Relaxed point defects in ZrHf3O8 (P-42m)

Each is one defect in a periodic cell, named by the atoms that it adds and removes. Nearby atoms may have rearranged, and its site needn't be the most stable one. Unless it was free, the lattice is the bulk crystal's, which may come from another functional.

One O vacancy (Hf24O63Zr8), relaxed in r2SCAN:
95
Lattice="0 0 10.4179 0 -10.134 -5.209 10.134 0 5.209" pbc="T T T"
O 1.261 -8.873 -3.566
O 3.686 -8.816 -1.581
O 1.318 -6.448 -1.581
O 6.277 -8.838 -1.014
O 3.794 -6.34 -1.002
O 1.296 -3.857 -1.014
Zr 0.063 -10.071 -0.04
Hf 2.458 -7.676 -0.047
Hf 7.588 -7.601 -0.005
Zr 5.052 -5.082 0.022
Hf 2.533 -2.546 -0.005
O 3.789 -8.853 1.027
O 8.86 -8.846 1.023
O 6.347 -6.35 1.042
O 1.281 -6.345 1.027
O 3.784 -3.787 1.042
O 1.288 -1.274 1.023
O 1.264 -8.87 1.537
O 6.337 -8.882 1.601
O 3.85 -6.284 1.625
O 8.858 -6.308 1.576
O 1.252 -3.797 1.601
O 6.328 -3.806 1.607
O 3.826 -1.276 1.576
Hf 5.073 -7.591 2.598
Hf 10.114 -7.584 2.579
Hf 2.543 -5.061 2.598
Hf 7.596 -5.064 2.618
Hf 5.07 -2.538 2.618
Hf 2.55 -0.02 2.579
O 3.831 -8.882 3.622
O 8.99 -8.932 3.62
O 1.252 -6.303 3.622
O 6.328 -6.329 3.646
O 3.805 -3.806 3.646
O 8.877 -3.807 3.64
O 6.327 -1.257 3.64
O 1.202 -1.144 3.62
O 1.277 -8.857 4.178
O 6.411 -8.875 4.195
O 8.868 -6.356 4.179
O 3.786 -6.348 4.203
O 6.343 -3.791 4.201
O 1.259 -3.723 4.195
O 3.778 -1.266 4.179
O 8.862 -1.272 4.193
Zr 5.079 -10.133 5.204
Hf 2.537 -7.597 5.225
Hf 7.6 -7.583 5.246
Zr 0.001 -5.055 5.204
Zr 5.065 -5.069 5.219
Zr 10.122 -5.07 5.243
Hf 2.551 -2.534 5.246
Hf 7.605 -2.529 5.217
Zr 5.064 -0.011 5.243
Zr 10.128 -0.006 5.219
O 3.787 -8.871 6.234
O 8.856 -8.855 6.239
O 1.263 -6.347 6.234
O 1.279 -1.278 6.239
O 6.337 -6.34 6.26
O 3.794 -3.797 6.26
O 8.855 -3.789 6.252
O 6.345 -1.279 6.252
O 6.313 -8.866 6.812
O 3.796 -6.338 6.805
O 8.868 -6.321 6.802
O 1.268 -3.821 6.812
O 6.328 -3.806 6.808
O 3.813 -1.266 6.802
O 8.88 -1.254 6.791
Hf 5.049 -7.597 7.848
Hf 10.128 -7.595 7.816
Hf 2.537 -5.085 7.848
Hf 7.592 -5.059 7.837
Hf 5.075 -2.542 7.837
Hf 10.129 -2.515 7.843
Hf 2.539 -0.006 7.816
Hf 7.619 -0.005 7.843
O 8.852 -8.868 8.832
O 6.331 -6.329 8.849
O 3.805 -3.803 8.849
O 8.88 -3.817 8.844
O 1.266 -1.282 8.832
O 6.317 -1.254 8.844
O 8.863 -6.35 9.392
O 6.345 -3.789 9.406
O 3.784 -1.271 9.392
O 8.847 -1.287 9.393
Hf 7.613 -2.521 10.435
O 8.866 -3.789 11.454
O 6.345 -1.268 11.454
O 8.841 -1.293 12.028
Hf 10.125 -2.537 13.011
Hf 7.597 -0.009 13.011
